Relaxed surfaces of Hf3S2P2 (Cmmm)

Miller indices refer to the conventional cell with roughly a = 7.3 Å, b = 10.2 Å, c = 3.6 Å. A slab's termination, or an adsorbate's site, needn't be the most stable one. Unless it was free, the lattice is the bulk crystal's, which may come from another functional.

A (010) slab (12 Hf, 8 P and 8 S atoms), relaxed in RPBE:
28
Lattice="3.675 0 0 0 14.8881 0 0 0 25.3533" pbc="T T F"
S 1.838 1.735 7.511
S 1.838 13.153 7.511
Hf 0 0 7.847
P 0 7.444 9.638
P 0 3.845 9.944
P 0 11.044 9.944
Hf 1.838 2.038 10.161
Hf 1.838 5.657 10.247
Hf 1.838 9.232 10.247
Hf 1.838 12.851 10.161
P 0 0 10.317
S 1.838 1.966 12.677
Hf 0 3.812 12.677
S 1.838 5.703 12.677
S 1.838 9.185 12.677
Hf 0 11.076 12.677
S 1.838 12.923 12.677
P 0 0 15.037
Hf 1.838 5.657 15.107
Hf 1.838 9.232 15.107
Hf 1.838 2.038 15.193
Hf 1.838 12.851 15.193
P 0 3.845 15.409
P 0 11.044 15.409
P 0 7.444 15.716
Hf 0 0 17.506
S 1.838 1.735 17.842
S 1.838 13.153 17.842

A (010) slab with N added as an adsorbate (24 Hf, 1 N, 16 P and 16 S atoms), relaxed in RPBE with the first 34 atoms held:
57
Lattice="7.35 0 0 0 14.8881 0 0 0 25.3533" pbc="T T F"
S 1.838 1.735 6.261
S 5.513 1.735 6.261
S 1.838 13.153 6.261
S 5.513 13.153 6.261
Hf 0 0 6.597
Hf 3.675 0 6.597
P 0 7.444 8.388
P 3.675 7.444 8.388
P 0 3.845 8.694
P 3.675 3.845 8.694
P 0 11.044 8.694
P 3.675 11.044 8.694
Hf 1.838 2.038 8.911
Hf 5.513 2.038 8.911
Hf 1.838 12.851 8.911
Hf 5.513 12.851 8.911
Hf 1.838 5.657 8.997
Hf 5.513 5.657 8.997
Hf 1.838 9.232 8.997
Hf 5.513 9.232 8.997
P 0 0 9.067
P 3.675 0 9.067
S 1.838 1.966 11.427
S 5.513 1.966 11.427
Hf 0 3.812 11.427
Hf 3.675 3.812 11.427
S 1.838 5.703 11.427
S 5.513 5.703 11.427
S 1.838 9.185 11.427
S 5.513 9.185 11.427
Hf 0 11.076 11.427
Hf 3.675 11.076 11.427
S 1.838 12.923 11.427
S 5.513 12.923 11.427
P 3.688 0.024 13.847
P 7.338 0.025 13.846
Hf 1.838 5.67 13.852
Hf 5.512 5.668 13.855
Hf 5.512 9.248 13.856
Hf 1.838 9.262 13.854
Hf 1.837 2.035 13.969
Hf 5.513 2.022 13.977
Hf 5.512 12.879 13.962
P 0.012 11.085 14.149
P 3.663 11.085 14.149
Hf 1.837 13.051 14.091
P 0 3.856 14.163
P 3.675 3.856 14.163
P 3.677 7.465 14.457
P 7.348 7.465 14.458
N 1.837 13.424 16.093
Hf 0.078 14.83 16.395
Hf 3.597 14.83 16.395
S 5.512 1.678 16.579
S 1.837 1.805 16.576
S 5.512 13.131 16.623
S 1.837 13.476 17.819

A (010) slab with N added as an adsorbate (24 Hf, 1 N, 16 P and 16 S atoms), relaxed in RPBE with the first 34 atoms held:
57
Lattice="7.35 0 0 0 14.8881 0 0 0 25.3533" pbc="T T F"
S 1.838 1.735 6.261
S 5.513 1.735 6.261
S 1.838 13.153 6.261
S 5.513 13.153 6.261
Hf 0 0 6.597
Hf 3.675 0 6.597
P 0 7.444 8.388
P 3.675 7.444 8.388
P 0 3.845 8.694
P 3.675 3.845 8.694
P 0 11.044 8.694
P 3.675 11.044 8.694
Hf 1.838 2.038 8.911
Hf 5.513 2.038 8.911
Hf 1.838 12.851 8.911
Hf 5.513 12.851 8.911
Hf 1.838 5.657 8.997
Hf 5.513 5.657 8.997
Hf 1.838 9.232 8.997
Hf 5.513 9.232 8.997
P 0 0 9.067
P 3.675 0 9.067
S 1.838 1.966 11.427
S 5.513 1.966 11.427
Hf 0 3.812 11.427
Hf 3.675 3.812 11.427
S 1.838 5.703 11.427
S 5.513 5.703 11.427
S 1.838 9.185 11.427
S 5.513 9.185 11.427
Hf 0 11.076 11.427
Hf 3.675 11.076 11.427
S 1.838 12.923 11.427
S 5.513 12.923 11.427
P 3.675 0.002 13.788
P 0 14.875 13.789
Hf 1.8 1.993 13.947
Hf 5.551 1.993 13.947
Hf 1.739 9.303 13.854
Hf 5.612 9.303 13.854
Hf 1.864 12.859 13.944
Hf 5.486 12.858 13.944
Hf 1.945 5.678 13.96
Hf 5.406 5.679 13.96
P 3.675 3.687 14.051
P 3.675 11.032 14.147
P 0 3.894 14.17
P 0 11.124 14.17
P 0 7.425 14.447
P 3.676 7.908 14.868
N 3.675 6.199 15.079
Hf 0 14.865 16.268
Hf 3.675 14.886 16.264
S 1.83 1.724 16.591
S 5.521 1.724 16.591
S 1.847 13.143 16.599
S 5.504 13.143 16.599

A (010) slab (24 Hf, 16 P and 16 S atoms), relaxed in RPBE with the first 34 atoms held:
56
Lattice="7.35 0 0 0 14.8881 0 0 0 25.3533" pbc="T T F"
S 1.838 1.735 6.261
S 5.513 1.735 6.261
S 1.838 13.153 6.261
S 5.513 13.153 6.261
Hf 0 0 6.597
Hf 3.675 0 6.597
P 0 7.444 8.388
P 3.675 7.444 8.388
P 0 3.845 8.694
P 3.675 3.845 8.694
P 0 11.044 8.694
P 3.675 11.044 8.694
Hf 1.838 2.038 8.911
Hf 5.513 2.038 8.911
Hf 1.838 12.851 8.911
Hf 5.513 12.851 8.911
Hf 1.838 5.657 8.997
Hf 5.513 5.657 8.997
Hf 1.838 9.232 8.997
Hf 5.513 9.232 8.997
P 0 0 9.067
P 3.675 0 9.067
S 1.838 1.966 11.427
S 5.513 1.966 11.427
Hf 0 3.812 11.427
Hf 3.675 3.812 11.427
S 1.838 5.703 11.427
S 5.513 5.703 11.427
S 1.838 9.185 11.427
S 5.513 9.185 11.427
Hf 0 11.076 11.427
Hf 3.675 11.076 11.427
S 1.838 12.923 11.427
S 5.513 12.923 11.427
P 0 0.001 13.789
P 3.675 0 13.79
Hf 1.837 2.04 13.942
Hf 5.513 2.04 13.942
Hf 1.838 5.657 13.856
Hf 5.512 5.657 13.856
Hf 1.838 9.232 13.856
Hf 5.512 9.232 13.856
Hf 1.837 12.85 13.942
Hf 5.512 12.85 13.942
P 0 3.846 14.166
P 3.675 3.846 14.166
P 0 11.043 14.166
P 3.675 11.043 14.166
P 0 7.445 14.469
P 3.675 7.445 14.469
Hf 0 0.001 16.258
Hf 3.675 0.001 16.259
S 1.837 1.737 16.593
S 5.512 1.738 16.593
S 1.837 13.153 16.593
S 5.512 13.152 16.592
